Relaxed structures: Pm-3m AuZn(100) on P4mm BaTiO3(100)

8 cells of AuZn(100) on 5 of BaTiO3(100), with [01-1] along [02-1]; the film is strained by +1.7% and +0.1% in the plane and −1.4% along its normal. The learned potential PET-MAD placed the film on the substrate, for up to three pairs of terminations. DFT then relaxed up to 6 Å on each side of the interface, with the rest of the substrate held and the rest of the film rigid, and the same atoms of each slab alone.

The strained slab of Pm-3m AuZn(100) alone (32 Au and 32 Zn atoms), relaxed in r2SCAN+rVV10:
64
Lattice="-7.9523 4.0379 0 -3.9762 -8.0758 0 0 0 24" pbc="T T F"
Zn -6.553 -4.846 6.558
Zn -4.169 -4.594 6.735
Zn -6.413 2.217 6.779
Zn -8.548 0.739 6.855
Zn -11.173 -3.368 7.036
Zn -7.591 -1.649 6.958
Zn -4.72 -0.964 7.17
Zn -2.325 -0.256 7.171
Au -4.112 1.494 7.593
Au -8.734 -3.871 7.716
Au -2.905 -2.655 7.92
Au -9.952 -1.29 7.959
Au -5.838 -2.995 8.304
Au -5.157 -6.394 8.447
Au -8.293 2.819 8.479
Au -6.586 0.127 8.576
Zn -7.032 -5.049 9.7
Zn -5.843 2.322 9.656
Zn -3.995 -4.318 9.777
Zn -10.876 -3.183 9.822
Zn -7.988 -2.126 9.772
Zn -8.951 0.64 9.811
Zn -4.808 -1.171 10.004
Zn -2.171 -0.198 10.065
Au -2.937 -2.347 11.327
Au -4.083 1.036 11.261
Au -4.985 -6.224 11.4
Au -8.889 -4.114 11.396
Au -5.978 -3.199 11.359
Au -9.975 -1.209 11.368
Au -6.944 -0.18 11.419
Au -7.925 2.834 11.379
Zn -6.958 -5.209 12.896
Zn -3.976 -4.199 12.896
Zn -10.934 -3.19 12.896
Zn -7.952 -2.18 12.896
Zn -4.97 -1.171 12.896
Zn -1.988 -0.161 12.896
Zn -8.947 0.848 12.896
Zn -5.964 1.858 12.896
Au -4.97 -6.217 14.415
Au -8.946 -4.198 14.415
Au -5.964 -3.188 14.415
Au -2.982 -2.179 14.415
Au -9.94 -1.17 14.415
Au -6.958 -0.16 14.415
Au -3.976 0.849 14.415
Au -7.952 2.868 14.415
Zn -6.964 -5.211 16.059
Zn -3.982 -4.202 16.059
Zn -10.94 -3.192 16.059
Zn -7.958 -2.183 16.059
Zn -4.976 -1.173 16.059
Zn -1.994 -0.164 16.059
Zn -8.952 0.846 16.059
Zn -5.97 1.855 16.059
Au -4.979 -6.223 17.44
Au -8.955 -4.204 17.44
Au -5.973 -3.195 17.44
Au -2.991 -2.185 17.44
Au -9.949 -1.176 17.44
Au -6.967 -0.166 17.44
Au -3.985 0.843 17.44
Au -7.961 2.862 17.44

The interface (32 Au, 25 Ba, 75 O, 25 Ti and 32 Zn atoms), relaxed in r2SCAN+rVV10:
189
Lattice="-7.9523 4.0379 0 -3.9762 -8.0758 0 0 0 44.8" pbc="T T F"
O -3.88 -6.147 6.782
O -9.894 -4.188 6.804
O -5.917 -4.189 6.804
O -7.856 -2.109 6.782
O -3.88 -2.109 6.782
O -9.893 -0.151 6.804
O -5.917 -0.151 6.804
O -1.941 -0.151 6.804
O -7.856 1.929 6.782
O -3.88 1.929 6.782
Ti -6.04 -5.98 6.914
Ti -10.016 -1.942 6.914
Ti -6.04 -1.942 6.914
Ti -2.064 -1.942 6.914
Ti -6.04 2.096 6.914
Ba -7.971 -4.029 8.715
Ba -3.995 -4.029 8.715
Ba -7.971 0.009 8.715
Ba -3.995 0.009 8.715
Ba -0.019 0.009 8.715
O -5.942 -6.109 8.794
O -9.918 -2.072 8.794
O -5.942 -2.072 8.794
O -1.966 -2.072 8.794
O -5.942 1.966 8.794
O -3.928 -6.114 10.782
Ti -6.033 -5.975 10.8
O -9.921 -4.141 10.784
O -5.945 -4.141 10.784
O -7.904 -2.076 10.782
O -3.928 -2.076 10.782
Ti -10.009 -1.937 10.8
Ti -6.033 -1.937 10.8
Ti -2.057 -1.937 10.8
O -9.921 -0.103 10.784
O -5.945 -0.103 10.784
O -1.969 -0.103 10.784
O -7.904 1.962 10.782
O -3.928 1.962 10.782
Ti -6.033 2.101 10.8
Ba -3.976 -8.063 12.768
O -5.964 -6.101 12.768
Ba -7.952 -4.025 12.768
Ba -3.976 -4.025 12.768
O -9.94 -2.064 12.768
O -5.964 -2.063 12.768
O -1.988 -2.063 12.768
Ba -7.952 0.013 12.768
Ba -3.976 0.013 12.768
O -5.964 1.974 12.768
O -3.976 -6.101 14.756
Ti -5.964 -5.989 14.756
O -9.94 -4.123 14.756
O -5.964 -4.123 14.756
O -7.952 -2.064 14.756
O -3.976 -2.063 14.756
Ti -9.94 -1.951 14.756
Ti -5.964 -1.951 14.756
Ti -1.988 -1.951 14.756
O -9.94 -0.085 14.756
O -5.964 -0.085 14.756
O -1.988 -0.085 14.756
O -7.952 1.974 14.756
O -3.976 1.974 14.756
Ti -5.964 2.087 14.756
Ba -3.976 -8.063 16.744
O -5.964 -6.101 16.744
Ba -7.952 -4.025 16.744
Ba -3.976 -4.025 16.744
O -9.94 -2.064 16.744
O -5.964 -2.063 16.744
O -1.988 -2.063 16.744
Ba -7.952 0.013 16.744
Ba -3.976 0.013 16.744
O -5.964 1.974 16.744
O -3.976 -6.101 18.732
Ti -5.964 -5.989 18.732
O -9.94 -4.123 18.732
O -5.964 -4.123 18.732
O -7.952 -2.064 18.732
O -3.976 -2.063 18.732
Ti -9.94 -1.951 18.732
Ti -5.964 -1.951 18.732
Ti -1.988 -1.951 18.732
O -9.94 -0.085 18.732
O -5.964 -0.085 18.732
O -1.988 -0.085 18.732
O -7.952 1.974 18.732
O -3.976 1.974 18.732
Ti -5.964 2.087 18.732
Ba -3.98 -8.054 20.706
O -5.983 -6.096 20.739
Ba -7.967 -4.024 20.706
Ba -3.968 -4.027 20.708
O -9.934 -2.075 20.686
O -5.936 -2.067 20.743
O -1.98 -2.04 20.74
Ba -7.96 0.003 20.707
Ba -3.98 0.011 20.719
O -5.962 1.953 20.739
O -3.987 -6.082 22.714
Ti -6.007 -5.971 22.718
O -9.949 -4.147 22.717
O -5.961 -4.11 22.714
O -7.907 -2.07 22.716
Ti -5.976 -1.983 22.719
Ti -9.971 -1.948 22.732
Ti -1.992 -1.934 22.723
O -9.925 -0.058 22.714
O -7.938 1.965 22.713
Ti -6.012 2.062 22.719
O -3.926 -2.064 22.76
O -5.949 -0.11 22.758
O -1.978 -0.054 22.751
O -3.979 1.974 22.756
Ba -3.971 -7.989 24.645
Ba -8.031 -4.024 24.648
Ba -3.905 -4.046 24.648
O -9.929 -2.078 24.554
Ba -7.975 -0.075 24.64
O -6.02 -6.018 24.733
O -5.889 -2.149 24.727
O -1.892 -1.99 24.73
Ba -3.983 0.002 24.701
O -6.033 1.905 24.723
Zn -6.122 -5.867 26.707
Zn -5.795 -2.24 26.706
Zn -1.756 -1.869 26.704
Zn -6.195 1.849 26.696
Zn -3.879 -5.467 27.836
Zn -10.51 -3.954 27.822
Zn -8.03 -2.649 27.842
Zn -9.369 -0.121 27.824
Au -6.796 -0.358 27.94
Au -8.29 -5.264 27.967
Au -3.63 -2.853 27.966
Au -1.156 0.329 27.964
Au -3.977 -0.024 28.279
Au -5.958 -4.058 28.782
Au -7.948 1.999 28.762
Au -9.932 -2.041 29.355
Zn -6.939 -6.242 30.091
Zn -4.955 -1.897 30.11
Zn -2.104 -1.013 30.113
Zn -5.832 0.96 30.107
Zn -4.034 -4.939 30.445
Zn -10.995 -4.166 30.423
Zn -8.848 0.076 30.419
Zn -7.874 -3.176 30.45
Au -5.054 -7.112 31.71
Au -8.899 -5.229 31.714
Au -2.991 -2.906 31.726
Au -6.843 -1.01 31.713
Au -3.962 -0.024 31.826
Au -5.953 -4.063 31.896
Au -7.937 1.995 31.885
Au -9.927 -2.044 32.036
Zn -6.944 -6.081 33.362
Zn -3.962 -5.071 33.362
Zn -10.92 -4.062 33.362
Zn -7.938 -3.052 33.362
Zn -4.956 -2.043 33.362
Zn -1.974 -1.033 33.362
Zn -8.932 -0.024 33.362
Zn -5.95 0.986 33.362
Au -4.955 -7.089 34.881
Au -8.931 -5.07 34.881
Au -5.949 -4.06 34.881
Au -2.967 -3.051 34.881
Au -9.925 -2.041 34.881
Au -6.943 -1.032 34.881
Au -3.961 -0.022 34.881
Au -7.937 1.996 34.881
Zn -6.95 -6.083 36.525
Zn -3.967 -5.074 36.525
Zn -10.926 -4.064 36.525
Zn -7.944 -3.055 36.525
Zn -4.962 -2.045 36.525
Zn -1.979 -1.036 36.525
Zn -8.938 -0.026 36.525
Zn -5.956 0.983 36.525
Au -4.964 -7.095 37.906
Au -8.94 -5.076 37.906
Au -5.958 -4.066 37.906
Au -2.976 -3.057 37.906
Au -9.934 -2.047 37.906
Au -6.952 -1.038 37.906
Au -3.97 -0.029 37.906
Au -7.946 1.991 37.906

The interface (32 Au, 25 Ba, 75 O, 25 Ti and 32 Zn atoms), relaxed in r2SCAN+rVV10:
189
Lattice="-7.9523 4.0379 0 -3.9762 -8.0758 0 0 0 44.8" pbc="T T F"
O -3.88 -6.147 6.707
O -9.894 -4.188 6.728
O -5.917 -4.189 6.728
O -7.856 -2.109 6.707
O -3.88 -2.109 6.707
O -9.893 -0.151 6.728
O -5.917 -0.151 6.728
O -1.941 -0.151 6.728
O -7.856 1.929 6.707
O -3.88 1.929 6.707
Ti -6.04 -5.98 6.839
Ti -10.016 -1.942 6.839
Ti -6.04 -1.942 6.839
Ti -2.064 -1.942 6.839
Ti -6.04 2.096 6.839
Ba -7.971 -4.029 8.639
Ba -3.995 -4.029 8.639
Ba -7.971 0.009 8.639
Ba -3.995 0.009 8.639
Ba -0.019 0.009 8.639
O -5.942 -6.109 8.719
O -9.918 -2.072 8.719
O -5.942 -2.072 8.719
O -1.966 -2.072 8.719
O -5.942 1.966 8.719
O -3.928 -6.114 10.707
Ti -6.033 -5.975 10.724
O -9.921 -4.141 10.709
O -5.945 -4.141 10.709
O -7.904 -2.076 10.707
O -3.928 -2.076 10.707
Ti -10.009 -1.937 10.724
Ti -6.033 -1.937 10.724
Ti -2.057 -1.937 10.724
O -9.921 -0.103 10.709
O -5.945 -0.103 10.709
O -1.969 -0.103 10.709
O -7.904 1.962 10.707
O -3.928 1.962 10.707
Ti -6.033 2.101 10.724
Ba -3.976 -8.063 12.692
O -5.964 -6.101 12.692
Ba -7.952 -4.025 12.692
Ba -3.976 -4.025 12.692
O -9.94 -2.064 12.692
O -5.964 -2.063 12.692
O -1.988 -2.063 12.692
Ba -7.952 0.013 12.692
Ba -3.976 0.013 12.692
O -5.964 1.974 12.692
O -3.976 -6.101 14.68
Ti -5.964 -5.989 14.68
O -9.94 -4.123 14.68
O -5.964 -4.123 14.68
O -7.952 -2.064 14.68
O -3.976 -2.063 14.68
Ti -9.94 -1.951 14.68
Ti -5.964 -1.951 14.68
Ti -1.988 -1.951 14.68
O -9.94 -0.085 14.68
O -5.964 -0.085 14.68
O -1.988 -0.085 14.68
O -7.952 1.974 14.68
O -3.976 1.974 14.68
Ti -5.964 2.087 14.68
Ba -3.976 -8.063 16.668
O -5.964 -6.101 16.668
Ba -7.952 -4.025 16.668
Ba -3.976 -4.025 16.668
O -9.94 -2.064 16.668
O -5.964 -2.063 16.668
O -1.988 -2.063 16.668
Ba -7.952 0.013 16.668
Ba -3.976 0.013 16.668
O -5.964 1.974 16.668
O -3.976 -6.101 18.656
Ti -5.964 -5.989 18.656
O -9.94 -4.123 18.656
O -5.964 -4.123 18.656
O -7.952 -2.064 18.656
O -3.976 -2.063 18.656
Ti -9.94 -1.951 18.656
Ti -5.964 -1.951 18.656
Ti -1.988 -1.951 18.656
O -9.94 -0.085 18.656
O -5.964 -0.085 18.656
O -1.988 -0.085 18.656
O -7.952 1.974 18.656
O -3.976 1.974 18.656
Ti -5.964 2.087 18.656
Ba -3.983 -8.069 20.628
O -5.941 -6.092 20.61
Ba -7.944 -4.052 20.632
Ba -3.972 -4.031 20.634
O -1.996 -2.077 20.612
Ba -7.949 0.037 20.627
Ba -3.958 0.027 20.628
O -5.955 1.974 20.612
O -9.915 -2.059 20.674
O -5.967 -2.06 20.672
Ti -9.928 -1.969 22.621
Ti -5.959 -1.966 22.605
O -5.95 -0.087 22.648
O -1.982 -0.064 22.634
O -7.942 1.995 22.613
O -3.959 1.992 22.629
O -3.922 -6.097 22.674
Ti -5.96 -5.993 22.695
O -9.921 -4.091 22.662
O -5.943 -4.087 22.675
O -7.921 -2.072 22.688
O -3.984 -2.064 22.657
Ti -1.986 -1.946 22.676
O -9.917 -0.096 22.66
Ti -5.958 2.093 22.672
O -5.947 -6.11 24.522
O -1.973 -2.071 24.524
Ba -7.921 0.063 24.54
O -5.961 1.971 24.526
Ba -7.946 -4.077 24.601
Ba -3.933 -4.02 24.585
Ba -3.967 0.03 24.575
Ba -0.006 -0.006 24.576
O -9.873 -2.076 24.682
O -5.927 -2.027 24.689
Au -6.157 -2.02 26.828
Au -9.656 -1.815 26.857
Au -5.319 -4.658 27.639
Au -1.692 -2.956 27.606
Au -4.073 -7.219 27.749
Au -6.894 2.013 27.654
Au -8.004 -5.748 27.799
Au -2.763 -0.313 27.757
Zn -5.269 0.085 28.165
Zn -7.808 -0.587 28.36
Zn -4.117 -2.434 28.535
Zn -9.658 -3.895 28.559
Zn -7.107 -3.23 28.85
Zn -2.952 -4.99 28.872
Zn -0.777 -1.159 29.248
Zn -6.006 -6.42 29.35
Au -8.881 -2.078 30.411
Au -5.864 -1.201 30.397
Au -4.904 -4.158 30.55
Au -6.751 1.676 30.546
Au -3.735 -7.13 30.624
Au -7.95 -5.09 30.607
Au -1.866 -3.227 30.596
Au -2.977 -0.413 30.652
Zn -5.917 -6.266 32.003
Zn -6.888 -3.127 32.015
Zn -0.802 -1.183 31.982
Zn -7.823 -0.24 32.008
Zn -4.834 0.806 32.007
Zn -2.865 -5.183 32.07
Zn -9.876 -4.233 32.057
Zn -3.964 -2.272 32.084
Au -3.896 -7.263 33.583
Au -7.872 -5.244 33.583
Au -4.89 -4.234 33.583
Au -1.908 -3.225 33.583
Au -8.866 -2.215 33.583
Au -5.884 -1.206 33.583
Au -2.902 -0.196 33.583
Au -6.878 1.823 33.583
Zn -5.885 -6.25 35.083
Zn -2.903 -5.241 35.083
Zn -9.861 -4.232 35.083
Zn -6.879 -3.222 35.083
Zn -3.897 -2.212 35.083
Zn -0.915 -1.203 35.083
Zn -7.873 -0.194 35.083
Zn -4.891 0.816 35.083
Au -3.899 -7.261 36.687
Au -7.875 -5.242 36.687
Au -4.893 -4.233 36.687
Au -1.911 -3.224 36.687
Au -8.87 -2.214 36.687
Au -5.887 -1.205 36.687
Au -2.905 -0.195 36.687
Au -6.881 1.824 36.687
Zn -5.889 -6.25 38.011
Zn -2.907 -5.241 38.011
Zn -9.865 -4.231 38.011
Zn -6.883 -3.222 38.011
Zn -3.901 -2.212 38.011
Zn -0.919 -1.203 38.011
Zn -7.877 -0.193 38.011
Zn -4.895 0.816 38.011

The strained slab of Pm-3m AuZn(100) alone (32 Au and 32 Zn atoms), relaxed in r2SCAN+rVV10:
64
Lattice="-7.9523 4.0379 0 -3.9762 -8.0758 0 0 0 24" pbc="T T F"
Au -4.741 -3.841 6.843
Au -1.792 -3.502 6.849
Au -3.787 -7.545 6.856
Au -7.539 -5.019 6.858
Au -9.034 -2.397 6.852
Au -5.469 -0.966 6.85
Au -2.767 0.176 6.866
Au -7 1.67 6.862
Zn -5.536 -6.027 8.127
Zn -6.779 -2.921 8.118
Zn -7.726 -0.447 8.109
Zn -3.002 -5.34 8.171
Zn -9.741 -4.46 8.206
Zn -3.542 -2.022 8.195
Zn -1.011 -1.318 8.165
Zn -4.791 1.11 8.195
Au -3.798 -7.34 9.84
Au -7.641 -5.113 9.842
Au -4.763 -4.057 9.836
Au -1.792 -3.331 9.839
Au -8.827 -2.255 9.833
Au -5.69 -1.096 9.838
Au -2.771 -0.009 9.841
Au -6.876 1.765 9.842
Zn -5.709 -6.16 11.307
Zn -2.835 -5.256 11.298
Zn -9.75 -4.27 11.285
Zn -6.751 -3.117 11.309
Zn -3.72 -2.123 11.29
Zn -0.854 -1.213 11.298
Zn -7.762 -0.233 11.31
Zn -4.772 0.925 11.29
Au -3.777 -7.225 12.852
Au -7.753 -5.206 12.852
Au -4.771 -4.196 12.852
Au -1.789 -3.187 12.852
Au -8.747 -2.177 12.852
Au -5.765 -1.168 12.852
Au -2.783 -0.158 12.852
Au -6.759 1.861 12.852
Zn -5.766 -6.212 14.352
Zn -2.784 -5.203 14.352
Zn -9.742 -4.194 14.352
Zn -6.76 -3.184 14.352
Zn -3.778 -2.175 14.352
Zn -0.795 -1.165 14.352
Zn -7.754 -0.156 14.352
Zn -4.772 0.854 14.352
Au -3.78 -7.223 15.956
Au -7.756 -5.204 15.956
Au -4.774 -4.195 15.956
Au -1.792 -3.186 15.956
Au -8.75 -2.176 15.956
Au -5.768 -1.167 15.956
Au -2.786 -0.157 15.956
Au -6.762 1.862 15.956
Zn -5.77 -6.212 17.28
Zn -2.788 -5.203 17.28
Zn -9.746 -4.193 17.28
Zn -6.764 -3.184 17.28
Zn -3.782 -2.174 17.28
Zn -0.8 -1.165 17.28
Zn -7.758 -0.155 17.28
Zn -4.776 0.854 17.28
